Relaxed structures: Pnma CaTiO3(001) on P3221 SiO2(10-10)

2 cells of CaTiO3(001) on 3 of SiO2(10-10), with [100] along [0001]; the film is strained by −1.1% and −4.0% in the plane and +1.9% along its normal. The learned potential PET-MAD placed the film on the substrate, for up to three pairs of terminations. DFT then relaxed up to 6 Å on each side of the interface, with the rest of the substrate held and the rest of the film rigid, and the same atoms of each slab alone.

The interface (28 Ca, 174 O, 45 Si and 28 Ti atoms), relaxed in r2SCAN+rVV10:
275
Lattice="0 5.3827 0 -14.622 0 0 0 0 53.76" pbc="T T F"
O -10.149 4.505 6.712
O -5.275 4.505 6.712
O -0.401 4.505 6.712
Si -9.779 3.753 7.963
Si -4.905 3.753 7.963
Si -0.031 3.753 7.963
O -10.487 2.419 8.505
O -5.613 2.419 8.505
O -0.739 2.419 8.505
O -13.547 4.196 9.059
O -8.673 4.196 9.059
O -3.799 4.196 9.059
O -12.494 1.178 9.649
O -7.62 1.178 9.649
O -2.746 1.178 9.649
Si -11.027 1.794 9.895
Si -6.153 1.794 9.895
Si -1.279 1.794 9.895
Si -13.462 5.38 10.171
Si -8.588 5.38 10.171
Si -3.714 5.38 10.171
O -10.067 0.599 10.401
O -5.193 0.599 10.401
O -0.319 0.599 10.401
O -11.06 2.972 10.997
O -6.186 2.972 10.997
O -1.312 2.972 10.997
O -12.926 4.76 11.554
O -8.052 4.76 11.554
O -3.178 4.76 11.554
Si -12.003 3.579 12.157
Si -7.129 3.579 12.157
Si -2.255 3.579 12.157
O -12.946 2.396 12.722
O -8.072 2.396 12.722
O -3.198 2.396 12.722
O -11.078 4.193 13.322
O -6.204 4.193 13.322
O -1.33 4.193 13.322
O -10.093 1.19 13.89
O -5.219 1.19 13.89
O -0.345 1.19 13.89
Si -13.49 1.794 14.116
Si -8.616 1.794 14.116
Si -3.742 1.794 14.116
Si -11.053 0 14.416
Si -6.179 0 14.416
Si -1.305 0 14.416
O -12.53 0.604 14.642
O -7.656 0.604 14.642
O -2.782 0.604 14.642
O -13.515 2.984 15.211
O -8.641 2.984 15.211
O -3.767 2.984 15.211
O -10.51 4.779 15.809
O -5.636 4.779 15.809
O -0.762 4.779 15.809
Si -14.449 3.588 16.377
Si -9.575 3.588 16.377
Si -4.701 3.588 16.377
O -10.51 2.398 16.945
O -5.636 2.398 16.945
O -0.762 2.398 16.945
O -13.515 4.193 17.543
O -8.641 4.193 17.543
O -3.767 4.193 17.543
O -12.53 1.19 18.111
O -7.656 1.19 18.111
O -2.782 1.19 18.111
Si -11.053 1.794 18.337
Si -6.179 1.794 18.337
Si -1.305 1.794 18.337
Si -13.49 0 18.637
Si -8.616 0 18.637
Si -3.742 0 18.637
O -10.093 0.604 18.863
O -5.219 0.604 18.863
O -0.345 0.604 18.863
O -11.078 2.984 19.432
O -6.204 2.984 19.432
O -1.33 2.984 19.432
O -12.947 4.779 20.03
O -8.073 4.779 20.03
O -3.199 4.779 20.03
Si -12.012 3.588 20.598
Si -7.138 3.588 20.598
Si -2.264 3.588 20.598
O -12.947 2.398 21.166
O -8.073 2.398 21.166
O -3.199 2.398 21.166
O -11.078 4.193 21.764
O -6.204 4.193 21.764
O -1.33 4.193 21.764
O -10.093 1.19 22.332
O -5.219 1.19 22.332
O -0.345 1.19 22.332
Si -13.49 1.794 22.558
Si -8.616 1.794 22.558
Si -3.742 1.794 22.558
Si -6.171 0.016 22.831
Si -11.03 5.37 22.878
Si -1.29 5.382 22.856
O -12.503 0.622 23.103
O -7.66 0.581 23.061
O -2.77 0.603 23.068
O -13.672 2.946 23.641
O -8.634 2.921 23.718
O -3.804 2.892 23.769
O -10.433 4.737 24.24
O -5.422 4.944 24.156
O -0.738 4.803 24.252
Si -14.496 3.583 24.861
Si -9.535 3.562 24.907
Si -4.562 3.81 24.867
O -10.464 2.425 25.587
O -0.978 2.745 25.731
O -5.731 3.101 25.729
O -13.29 3.805 25.915
O -3.473 4.466 25.883
O -14.008 0.828 26.122
O -6.815 0.764 26.112
O -8.541 4.141 26.053
O -11.581 0.26 26.634
Si -5.864 1.896 26.764
Si -13.078 5.094 26.841
O -4.321 1.395 26.912
Si -10.627 1.531 26.941
Si -0.523 1.674 26.857
Si -7.929 5.329 26.949
Si -3.33 0.135 27.092
O -1.825 0.75 27.239
O -9.126 0.987 27.328
O -6.411 2.243 28.236
O -11.225 2.339 28.19
O -14.517 2.084 28.295
O -13.66 4.831 28.343
O -7.244 4.94 28.383
O -3.696 4.969 28.559
O -10.807 5.094 29.026
O -1.638 3.661 29.269
O -8.907 3.129 29.389
Ca -5.391 0.696 29.743
Ca -1.504 0.679 29.676
Ca -12.516 0.973 29.727
Ti -7.14 3.398 29.659
Ti -14.377 3.476 29.664
Ti -10.756 3.515 29.697
Ca -8.941 0.726 29.766
Ti -3.361 3.535 29.944
O -5.234 3.637 30.118
O -12.602 3.27 30.234
O -3.231 1.827 30.707
O -7.209 1.928 30.942
O -10.473 1.848 31.039
O -0.117 2.025 30.966
O -0.099 4.74 31.093
O -7.416 4.643 31.174
O -3.05 4.526 31.411
O -10.435 4.483 31.481
O -12.58 0.607 32.023
O -5.217 0.561 32.015
Ti -14.361 0.773 32.435
Ca -8.887 3.2 32.425
Ca -5.319 3.594 32.446
Ti -10.714 0.695 32.464
Ti -7.074 0.714 32.478
Ti -3.434 0.766 32.546
Ca -1.42 3.312 32.476
Ca -12.468 3.584 32.508
O -1.613 0.897 32.903
O -8.865 0.828 32.952
O -3.764 2.307 33.603
O -11.051 2.23 33.713
O -6.733 2.231 33.667
O -14.065 2.26 33.654
O -14.139 4.93 33.957
O -6.731 4.916 33.987
O -11.072 4.954 34.095
O -3.715 5.007 34.055
O -8.909 3.526 34.735
O -1.598 3.526 34.735
Ca -8.907 0.53 35.235
Ca -1.596 0.53 35.235
Ca -12.569 0.922 35.171
Ca -5.258 0.922 35.171
Ti -14.392 3.418 35.203
Ti -10.737 3.417 35.202
Ti -7.081 3.418 35.203
Ti -3.425 3.417 35.202
O -12.567 3.312 35.668
O -5.255 3.312 35.668
O -10.422 1.878 36.375
O -7.401 1.888 36.382
O -3.111 1.878 36.375
O -0.09 1.888 36.382
O -10.422 4.571 36.76
O -7.396 4.579 36.755
O -3.111 4.571 36.76
O -0.085 4.579 36.755
O -12.566 0.623 37.468
O -5.255 0.623 37.468
Ti -14.392 0.727 37.936
Ti -10.737 0.726 37.935
Ti -7.081 0.727 37.936
Ti -3.426 0.726 37.935
Ca -8.906 3.223 37.904
Ca -1.595 3.223 37.904
Ca -12.567 3.612 37.967
Ca -5.256 3.612 37.967
O -8.909 0.832 38.401
O -1.598 0.832 38.401
O -14.08 2.258 39.114
O -11.053 2.264 39.109
O -6.769 2.258 39.114
O -3.742 2.264 39.109
O -14.079 4.948 39.486
O -6.768 4.948 39.486
O -11.058 4.954 39.492
O -3.747 4.954 39.492
O -8.909 3.526 40.199
O -1.598 3.526 40.199
Ca -12.569 0.922 40.635
Ca -5.258 0.922 40.635
Ca -8.907 0.53 40.699
Ca -1.596 0.53 40.699
Ti -14.392 3.418 40.667
Ti -10.737 3.417 40.666
Ti -7.081 3.418 40.667
Ti -3.425 3.417 40.666
O -12.567 3.312 41.132
O -5.255 3.312 41.132
O -10.422 1.878 41.839
O -7.401 1.888 41.845
O -3.111 1.878 41.839
O -0.09 1.888 41.845
O -10.403 4.574 42.218
O -7.418 4.581 42.215
O -3.092 4.574 42.218
O -0.107 4.581 42.215
O -12.566 0.625 42.95
O -5.255 0.625 42.95
Ti -14.399 0.648 43.419
Ti -10.731 0.646 43.416
Ti -7.088 0.648 43.419
Ti -3.42 0.646 43.416
Ca -8.909 3.201 43.374
Ca -1.597 3.201 43.374
Ca -12.566 3.59 43.394
Ca -5.255 3.59 43.394
O -8.91 0.907 43.868
O -1.599 0.907 43.868
O -14.106 2.322 44.522
O -11.025 2.321 44.52
O -6.795 2.322 44.522
O -3.714 2.321 44.52
O -14.18 4.942 44.929
O -10.951 4.941 44.93
O -6.869 4.942 44.929
O -3.64 4.941 44.93
Ca -8.909 0.496 46.12
Ca -1.598 0.496 46.12
Ti -14.332 3.105 46.15
Ti -10.799 3.105 46.146
Ti -7.021 3.105 46.15
Ti -3.488 3.105 46.146
O -8.909 3.591 46.21
O -1.598 3.591 46.21
Ca -12.564 0.527 46.296
Ca -5.253 0.527 46.296
O -12.565 3.641 46.711
O -5.254 3.641 46.711
O -14.447 1.605 47.061
O -10.681 1.606 47.059
O -7.136 1.605 47.061
O -3.37 1.606 47.059

The strained slab of Pnma CaTiO3(001) alone (28 Ca, 84 O and 28 Ti atoms), relaxed in r2SCAN+rVV10:
140
Lattice="0 5.3827 0 -14.622 0 0 0 0 32" pbc="T T F"
O -14.34 5.215 6.875
O -10.795 5.215 6.875
O -7.029 5.215 6.875
O -3.484 5.215 6.875
O -8.912 3.171 7.228
O -1.601 3.171 7.228
Ca -8.912 0.908 7.643
Ca -1.601 0.908 7.643
O -12.568 3.243 7.741
O -5.257 3.243 7.741
Ca -12.568 0.947 7.819
Ca -5.256 0.948 7.819
Ti -14.459 3.717 7.782
Ti -10.677 3.716 7.783
Ti -7.148 3.717 7.782
Ti -3.366 3.716 7.783
O -14.599 1.878 8.999
O -10.536 1.877 8.999
O -7.288 1.878 8.999
O -3.226 1.877 8.999
O -10.444 4.499 9.411
O -7.383 4.5 9.41
O -3.133 4.499 9.411
O -0.071 4.5 9.41
O -12.568 0.513 10.061
O -5.257 0.513 10.061
Ti -14.387 0.786 10.52
Ti -10.749 0.787 10.521
Ti -7.076 0.786 10.52
Ti -3.438 0.787 10.521
Ca -8.912 3.219 10.534
Ca -1.601 3.219 10.534
Ca -12.569 3.612 10.546
Ca -5.258 3.612 10.546
O -8.913 0.811 10.978
O -1.602 0.811 10.978
O -14.06 2.247 11.71
O -11.077 2.248 11.708
O -6.75 2.247 11.71
O -3.766 2.248 11.708
O -14.077 4.939 12.096
O -11.06 4.939 12.098
O -6.766 4.939 12.096
O -3.749 4.939 12.098
O -8.912 3.534 12.797
O -1.601 3.534 12.797
Ca -12.572 0.93 13.233
Ca -5.261 0.93 13.233
Ca -8.91 0.538 13.297
Ca -1.599 0.538 13.297
Ti -14.395 3.426 13.265
Ti -10.739 3.425 13.264
Ti -7.084 3.426 13.265
Ti -3.429 3.425 13.264
O -12.569 3.321 13.73
O -5.259 3.321 13.73
O -10.425 1.886 14.437
O -7.404 1.896 14.444
O -3.114 1.886 14.437
O -0.093 1.896 14.444
O -10.425 4.579 14.822
O -7.399 4.587 14.818
O -3.114 4.579 14.822
O -0.088 4.587 14.818
O -12.569 0.632 15.53
O -5.258 0.632 15.53
Ti -14.395 0.735 15.998
Ti -10.74 0.734 15.997
Ti -7.084 0.735 15.998
Ti -3.429 0.734 15.997
Ca -8.909 3.231 15.966
Ca -1.598 3.231 15.966
Ca -12.57 3.621 16.029
Ca -5.259 3.621 16.029
O -8.912 0.84 16.463
O -1.601 0.84 16.463
O -14.083 2.266 17.176
O -11.056 2.273 17.171
O -6.772 2.266 17.176
O -3.745 2.273 17.171
O -14.082 4.956 17.548
O -6.771 4.956 17.548
O -11.061 4.963 17.554
O -3.75 4.963 17.554
O -8.912 3.534 18.261
O -1.601 3.534 18.261
Ca -12.572 0.93 18.697
Ca -5.261 0.93 18.697
Ti -14.395 3.426 18.729
Ti -10.739 3.425 18.728
Ti -7.084 3.426 18.729
Ti -3.429 3.425 18.728
Ca -8.91 0.538 18.761
Ca -1.599 0.538 18.761
O -12.569 3.321 19.194
O -5.259 3.321 19.194
O -10.425 1.886 19.901
O -7.404 1.896 19.908
O -3.114 1.886 19.901
O -0.093 1.896 19.908
O -10.406 4.582 20.28
O -7.421 4.589 20.278
O -3.095 4.582 20.28
O -0.11 4.589 20.278
O -12.569 0.633 21.013
O -5.258 0.633 21.013
Ca -8.912 3.21 21.436
Ca -1.601 3.21 21.436
Ti -14.402 0.656 21.481
Ti -10.734 0.654 21.478
Ti -7.091 0.656 21.481
Ti -3.423 0.654 21.478
Ca -12.569 3.598 21.456
Ca -5.258 3.598 21.456
O -8.913 0.915 21.93
O -1.602 0.915 21.93
O -14.109 2.33 22.584
O -11.028 2.33 22.582
O -6.798 2.33 22.584
O -3.717 2.33 22.582
O -10.954 4.95 22.992
O -3.643 4.95 22.992
O -14.183 4.95 22.992
O -6.872 4.95 22.992
Ca -8.912 0.504 24.182
Ca -1.601 0.504 24.182
Ti -14.335 3.113 24.212
Ti -10.802 3.114 24.208
Ti -7.024 3.113 24.212
Ti -3.491 3.114 24.208
O -8.912 3.599 24.272
O -1.601 3.599 24.272
Ca -12.567 0.535 24.358
Ca -5.256 0.535 24.358
O -12.568 3.649 24.773
O -5.257 3.649 24.773
O -14.45 1.613 25.123
O -10.684 1.614 25.121
O -7.139 1.613 25.123
O -3.373 1.614 25.121

The interface (28 Ca, 174 O, 45 Si and 28 Ti atoms), relaxed in r2SCAN+rVV10:
275
Lattice="0 5.3827 0 -14.622 0 0 0 0 53.76" pbc="T T F"
O -13.638 3.945 7.022
O -8.764 3.945 7.022
O -3.89 3.945 7.022
O -11.87 0.761 7.26
O -6.996 0.761 7.26
O -2.122 0.761 7.26
Si -13.154 5.165 7.811
Si -8.28 5.165 7.811
Si -3.406 5.165 7.811
Si -10.784 1.584 8.029
Si -5.91 1.584 8.029
Si -1.036 1.584 8.029
O -14.216 1.032 8.118
O -9.342 1.032 8.118
O -4.468 1.032 8.118
O -11.064 2.802 8.973
O -6.19 2.802 8.973
O -1.316 2.802 8.973
O -12.652 4.863 9.376
O -7.778 4.863 9.376
O -2.904 4.863 9.376
Si -11.986 3.586 10.071
Si -7.112 3.586 10.071
Si -2.238 3.586 10.071
O -12.996 2.469 10.646
O -8.122 2.469 10.646
O -3.248 2.469 10.646
O -11.05 4.16 11.257
O -6.176 4.16 11.257
O -1.302 4.16 11.257
O -10.09 1.18 11.78
O -5.216 1.18 11.78
O -0.342 1.18 11.78
Si -13.493 1.802 12.025
Si -8.619 1.802 12.025
Si -3.745 1.802 12.025
Si -11.053 0 12.326
Si -6.179 0 12.326
Si -1.305 0 12.326
O -12.53 0.604 12.552
O -7.656 0.604 12.552
O -2.782 0.604 12.552
O -13.515 2.984 13.12
O -8.641 2.984 13.12
O -3.767 2.984 13.12
O -10.51 4.779 13.718
O -5.636 4.779 13.718
O -0.762 4.779 13.718
Si -14.449 3.588 14.287
Si -9.575 3.588 14.287
Si -4.701 3.588 14.287
O -10.51 2.398 14.855
O -5.636 2.398 14.855
O -0.762 2.398 14.855
O -13.515 4.193 15.453
O -8.641 4.193 15.453
O -3.767 4.193 15.453
O -12.53 1.19 16.021
O -7.656 1.19 16.021
O -2.782 1.19 16.021
Si -11.053 1.794 16.247
Si -6.179 1.794 16.247
Si -1.305 1.794 16.247
Si -13.49 0 16.547
Si -8.616 0 16.547
Si -3.742 0 16.547
O -10.093 0.604 16.773
O -5.219 0.604 16.773
O -0.345 0.604 16.773
O -11.078 2.984 17.341
O -6.204 2.984 17.341
O -1.33 2.984 17.341
O -12.947 4.779 17.939
O -8.073 4.779 17.939
O -3.199 4.779 17.939
Si -12.012 3.588 18.508
Si -7.138 3.588 18.508
Si -2.264 3.588 18.508
O -12.947 2.398 19.076
O -8.073 2.398 19.076
O -3.199 2.398 19.076
O -11.078 4.193 19.674
O -6.204 4.193 19.674
O -1.33 4.193 19.674
O -10.093 1.19 20.242
O -5.219 1.19 20.242
O -0.345 1.19 20.242
Si -13.49 1.794 20.468
Si -8.616 1.794 20.468
Si -3.742 1.794 20.468
Si -11.053 0 20.768
Si -6.179 0 20.768
Si -1.305 0 20.768
O -12.53 0.604 20.994
O -7.656 0.604 20.994
O -2.782 0.604 20.994
O -13.515 2.984 21.562
O -8.641 2.984 21.562
O -3.767 2.984 21.562
O -10.554 4.758 22.156
O -5.652 4.752 22.159
O -0.735 4.789 22.158
Si -9.557 3.626 22.712
Si -4.692 3.587 22.736
Si -14.305 3.719 22.77
O -10.392 2.376 23.323
O -5.548 2.358 23.355
O -0.519 2.684 23.692
O -13.203 4.473 23.679
O -8.604 4.387 23.763
O -3.784 4.207 23.908
O -2.496 1.061 24.264
O -7.302 1.06 24.766
Si -1.137 1.725 24.828
Si -5.908 1.855 24.848
Si -10.81 1.975 24.832
O -12.257 1.263 24.892
Si -13.246 5.362 25.034
Si -8.475 5.373 25.024
Si -3.482 5.373 24.974
O -0.111 0.55 25.219
O -4.814 0.805 25.43
O -9.771 0.877 25.424
O -10.709 3.384 25.629
O -5.997 3.188 25.785
O -1.489 2.457 26.225
O -12.921 4.411 26.302
O -8.237 4.451 26.321
O -2.757 4.705 26.252
Si -6.988 3.653 27.002
Si -11.529 3.871 26.967
Si -2.459 3.385 27.149
O -3.7 2.58 27.802
O -7.302 2.307 27.852
O -11.442 2.545 27.899
O -11.05 5.024 28.017
O -6.58 4.716 28.16
O -14.403 0.065 28.588
Ca -9.043 0.855 28.556
O -1.579 3.505 28.554
O -3.619 5.194 28.691
Ca -5.34 1.145 28.844
Ca -1.766 1.093 29.024
O -9.025 3.94 29.146
Ca -12.572 1.097 29.297
Ti -14.532 3.966 29.539
Ti -10.787 3.577 29.594
Ti -3.657 3.702 29.623
Ti -7.273 3.501 29.704
O -12.76 3.598 29.835
O -5.388 3.246 29.971
O -10.518 1.932 30.398
O -7.685 1.877 30.481
O -3.096 2.029 30.63
O -0.259 2.112 30.605
O -10.701 4.609 31.129
O -0.311 4.737 31.117
O -7.417 4.556 31.177
O -3.306 4.613 31.219
O -12.707 0.847 31.632
O -5.406 0.845 31.6
Ti -7.182 0.903 32.134
Ti -3.548 0.946 32.109
Ti -14.564 1.026 32.096
Ti -10.889 0.885 32.177
Ca -9.076 3.351 32.219
Ca -1.747 3.372 32.227
Ca -12.779 3.851 32.217
Ca -5.357 3.838 32.289
O -9.066 0.978 32.596
O -1.74 1.012 32.678
O -6.947 2.44 33.308
O -11.179 2.474 33.289
O -14.218 2.448 33.354
O -3.892 2.429 33.358
O -14.188 5.14 33.731
O -11.21 5.18 33.73
O -6.903 5.163 33.731
O -3.926 5.153 33.761
O -9.058 3.74 34.431
O -1.747 3.74 34.431
Ca -9.056 0.744 34.93
Ca -1.745 0.744 34.93
Ca -12.718 1.136 34.867
Ca -5.407 1.136 34.867
Ti -14.541 3.632 34.899
Ti -10.886 3.631 34.898
Ti -7.23 3.632 34.899
Ti -3.575 3.631 34.898
O -12.716 3.527 35.364
O -5.405 3.527 35.364
O -10.571 2.092 36.071
O -7.55 2.102 36.077
O -3.26 2.092 36.071
O -0.239 2.102 36.077
O -10.57 4.785 36.456
O -7.545 4.793 36.451
O -3.26 4.785 36.456
O -0.234 4.793 36.451
O -12.716 0.838 37.164
O -5.404 0.838 37.164
Ti -14.541 0.941 37.631
Ti -10.886 0.94 37.63
Ti -7.23 0.941 37.631
Ti -3.575 0.94 37.63
Ca -9.055 3.437 37.599
Ca -1.744 3.437 37.599
Ca -12.716 3.827 37.662
Ca -5.405 3.827 37.662
O -9.058 1.046 38.096
O -1.747 1.046 38.096
O -14.229 2.472 38.809
O -11.202 2.478 38.804
O -6.918 2.472 38.809
O -3.891 2.478 38.804
O -14.228 5.162 39.181
O -11.207 5.169 39.187
O -6.917 5.162 39.181
O -3.896 5.169 39.187
O -9.058 3.74 39.894
O -1.747 3.74 39.894
Ca -12.718 1.136 40.33
Ca -5.407 1.136 40.33
Ca -9.056 0.744 40.394
Ca -1.745 0.744 40.394
Ti -14.541 3.632 40.362
Ti -10.886 3.631 40.361
Ti -7.23 3.632 40.362
Ti -3.575 3.631 40.361
O -12.716 3.527 40.827
O -5.405 3.527 40.827
O -10.571 2.092 41.535
O -7.55 2.102 41.541
O -3.26 2.092 41.535
O -0.239 2.102 41.541
O -10.552 4.788 41.913
O -7.567 4.795 41.911
O -3.241 4.788 41.913
O -0.256 4.795 41.911
O -12.715 0.839 42.646
O -5.404 0.839 42.646
Ti -14.548 0.862 43.114
Ti -10.88 0.86 43.111
Ti -7.237 0.862 43.114
Ti -3.569 0.86 43.111
Ca -9.058 3.416 43.07
Ca -1.746 3.416 43.07
Ca -12.715 3.804 43.089
Ca -5.404 3.804 43.089
O -9.059 1.121 43.564
O -1.748 1.121 43.564
O -14.255 2.536 44.218
O -11.174 2.535 44.215
O -6.944 2.536 44.218
O -3.863 2.535 44.215
O -14.329 5.156 44.625
O -11.1 5.156 44.626
O -7.018 5.156 44.625
O -3.789 5.156 44.626
Ca -9.058 0.71 45.815
Ca -1.747 0.71 45.815
Ti -14.481 3.319 45.845
Ti -10.948 3.32 45.842
Ti -7.17 3.319 45.845
Ti -3.637 3.32 45.842
O -9.058 3.805 45.906
O -1.747 3.805 45.906
Ca -12.713 0.741 45.991
Ca -5.402 0.741 45.991
O -12.714 3.855 46.407
O -5.403 3.855 46.407
O -14.596 1.819 46.756
O -10.83 1.82 46.755
O -7.285 1.819 46.756
O -3.519 1.82 46.755
